Relaxed point defects in VW2B4 (P42/mmc)

Each is one defect in a periodic cell, named by the atoms that it adds and removes. Nearby atoms may have rearranged, and its site needn't be the most stable one. Unless it was free, the lattice is the bulk crystal's, which may come from another functional.

One interstitial H atom (B32HV8W16), relaxed in r2SCAN with the lattice free:
57
Lattice="-6.1112 0 0 -3.0556 3.0555 14.0059 0 0.0001 -28.0117" pbc="T T T"
V -6.109 0 -27.965
V -3.054 0 -27.951
B -4.581 0 -26.171
B -1.526 0 -26.171
W -4.583 0 -23.615
W -1.525 0 -23.615
V -6.109 0 -21.084
V -3.054 0 -21.079
B -7.642 1.538 -20.196
B -4.577 1.538 -20.196
B -6.109 1.543 -19.304
B -3.054 1.542 -19.24
W -4.559 0 -18.54
W -1.549 0 -18.54
H -6.109 0 -17.512
W -3.054 1.506 -16.546
W -6.109 1.551 -16.484
B -4.567 0 -15.72
B -1.541 0 -15.72
B -4.572 1.533 -14.828
B -1.536 1.533 -14.828
V -3.054 0 -13.951
V -6.109 0 -13.94
B -7.639 1.531 -13.105
B -4.579 1.531 -13.105
B -4.582 0 -12.165
B -1.525 0 -12.165
W -6.109 1.527 -11.408
W -3.054 1.527 -11.412
W -4.58 0 -9.606
W -1.527 0 -9.606
B -6.109 1.528 -8.853
B -3.054 1.529 -8.853
B -7.634 1.526 -7.913
B -4.584 1.526 -7.913
V -6.109 0 -7.059
V -3.054 0 -7.067
B -4.586 1.518 -6.191
B -1.521 1.518 -6.191
B -3.054 1.513 -5.298
B -6.109 1.514 -5.234
W -4.559 0 -4.472
W -1.548 0 -4.472
W -3.054 1.505 -2.478
W -6.109 1.55 -2.54
B -4.596 0 -1.778
B -1.512 0 -1.778
B -7.627 1.523 -0.822
B -4.591 1.523 -0.822
B -7.635 1.525 0.901
B -4.583 1.525 0.901
W -6.109 1.529 2.594
W -3.054 1.529 2.597
B -6.109 1.527 5.153
B -3.054 1.528 5.153
B -7.64 1.53 6.093
B -4.579 1.53 6.093
